Relaxed point defects in Zn2OSe (I-42d)

Each is one defect in a periodic cell, named by the atoms that it adds and removes. Nearby atoms may have rearranged, and its site needn't be the most stable one. Unless it was free, the lattice is the bulk crystal's, which may come from another functional.

Li in place of one Zn atom (LiO12Se12Zn23, charge +1), relaxed in HSE06:
48
Lattice="2.5459 -7.6376 -5.0634 2.5459 7.6376 -5.0634 7.6376 -2.5459 5.0634" pbc="T T T"
O 5.081 -2.584 -7.559
Zn 3.617 -3.308 -6.471
Zn 3.812 1.715 -6.371
Zn 6.225 -1.791 -6.206
O 7.63 -2.567 -5.116
O 2.571 -2.52 -5.06
Se 5.182 0.059 -5.144
O 2.556 2.541 -5.065
Se 5.16 -5.581 -4.719
Zn 11.843 -3.841 -3.867
Li 2.814 -6.334 -3.794
Zn 6.817 -3.89 -3.815
Zn 3.546 -1.271 -3.824
Zn 8.544 -1.266 -3.821
Zn 6.776 1.31 -3.777
Zn 3.461 3.807 -3.823
Se 5.132 -7.107 -2.884
Se 5.157 -2.596 -2.583
Se 10.226 -2.529 -2.568
O 2.618 -0.051 -2.551
O 7.651 -0.002 -2.55
O 7.749 -5.068 -2.515
O 2.465 -4.965 -2.507
Se 5.026 2.499 -2.495
Se 10.147 2.575 -2.527
O 7.578 5.126 -2.513
Zn 3.771 -4.156 -1.283
Zn 1.261 -0.866 -1.268
Zn 6.429 -0.949 -1.286
Zn 3.913 0.738 -1.254
Zn 8.922 0.89 -1.277
Zn 6.373 4.124 -1.284
Zn 6.408 -5.824 -1.227
Zn 8.928 -4.095 -1.243
Se 7.582 -7.602 -0.067
O 5.064 -5.028 0.016
Se 2.54 -2.48 0.046
O 5.201 -0.071 0.033
Se 7.626 2.5 0.012
O 10.126 5.043 -0.049
Se 7.658 -2.53 0.051
Zn 9.232 -6.305 1.275
Zn 5.963 -3.776 1.288
Zn 9.377 -1.305 1.268
Zn 4.188 -1.229 1.298
Zn 6.067 1.21 1.327
Se 7.741 -0.086 2.605
Zn 6.328 -1.685 3.828

Li in place of one Zn atom (LiO12Se12Zn23, atomic moments summing to 0.7 μB), relaxed in HSE06:
48
Lattice="2.5459 -7.6376 -5.0634 2.5459 7.6376 -5.0634 7.6376 -2.5459 5.0634" pbc="T T T"
O 5.101 -2.566 -7.554
O 5.032 2.621 -7.565
Zn 6.382 -1.575 -6.394
Zn 3.859 -3.498 -6.27
Zn 3.815 1.698 -6.342
O 2.59 -2.559 -5.061
O 7.636 -2.506 -5.131
Se 5.127 0.04 -5.094
O 2.541 2.55 -5.052
Se 5.108 -5.308 -4.907
Zn 6.778 -3.829 -3.859
Li 2.983 -6.359 -3.784
Zn 11.838 -3.841 -3.818
Zn 3.498 -1.284 -3.802
Zn 8.546 -1.259 -3.82
Zn 6.756 1.294 -3.787
Zn 3.451 3.822 -3.8
Se 5.075 -7.395 -2.69
O 7.688 -5.064 -2.541
Se 5.136 -2.571 -2.546
Se 10.204 -2.529 -2.549
O 2.58 -0.033 -2.533
O 7.646 0.003 -2.539
Se 5.052 2.518 -2.501
Se 10.167 2.558 -2.532
O 7.616 5.107 -2.53
Zn 6.378 -5.909 -1.278
Zn 3.794 -4.196 -1.29
Zn 8.961 -4.184 -1.27
Zn 6.406 -0.928 -1.266
Zn 8.916 0.903 -1.266
Zn 6.367 4.174 -1.283
Zn 1.258 -0.881 -1.242
Zn 3.85 0.812 -1.24
Se 7.612 -7.612 -0.049
O 5.082 -5.063 0.005
Se 7.667 -2.559 0.012
Se 2.554 -2.521 0.015
O 5.145 -0.041 0.02
Se 7.619 2.529 0.007
O 10.133 5.036 -0.031
Zn 9.27 -6.344 1.279
Zn 5.983 -3.796 1.268
Zn 9.322 -1.295 1.274
Zn 4.173 -1.242 1.305
Zn 6.02 1.246 1.298
Se 7.696 -0.032 2.571
Zn 6.363 -1.679 3.816

Li in place of one Zn atom (LiO12Se12Zn23, charge -1), relaxed in HSE06:
48
Lattice="2.5459 -7.6376 -5.0634 2.5459 7.6376 -5.0634 7.6376 -2.5459 5.0634" pbc="T T T"
O 5.107 -2.542 -7.599
O 5.058 2.582 -7.553
Zn 6.416 -1.612 -6.366
Zn 3.883 -3.461 -6.292
Zn 3.83 1.67 -6.337
O 2.563 -2.54 -5.055
O 7.659 -2.539 -5.072
Se 5.092 -0.007 -5.07
O 2.545 2.552 -5.058
Se 5.048 -5.112 -4.979
Li 3.197 -6.362 -3.788
Zn 6.736 -3.831 -3.836
Zn 11.867 -3.805 -3.814
Zn 3.455 -1.267 -3.776
Zn 8.558 -1.272 -3.802
Zn 6.743 1.268 -3.816
Zn 3.463 3.829 -3.802
Se 5.054 -7.601 -2.605
O 7.645 -5.085 -2.528
Se 10.193 -2.554 -2.526
Se 5.118 -2.537 -2.527
O 2.549 0.01 -2.52
O 7.646 0.004 -2.537
Se 5.102 2.533 -2.533
Zn 6.338 -6.029 -1.311
Zn 3.822 -4.218 -1.301
Zn 8.922 -4.207 -1.26
Zn 6.362 -0.879 -1.267
Zn 8.923 0.914 -1.273
Zn 6.374 4.196 -1.279
Zn 1.269 -0.878 -1.236
Zn 3.781 0.943 -1.212
Se 7.649 -7.628 -0.01
O 5.099 -5.096 -0.011
Se 2.566 -2.55 -0.012
Se 7.646 -2.533 -0.002
O 5.097 0.007 0.004
Se 7.637 2.543 0.004
O 10.15 5.053 -0.042
Zn 5.994 -3.819 1.25
Zn 9.322 -6.383 1.278
Zn 9.287 -1.264 1.28
Zn 4.174 -1.249 1.297
Zn 5.992 1.271 1.278
Se 7.65 -5.085 2.513
O 5.099 -2.549 2.52
Se 7.647 0.01 2.542
Zn 6.378 -1.668 3.804
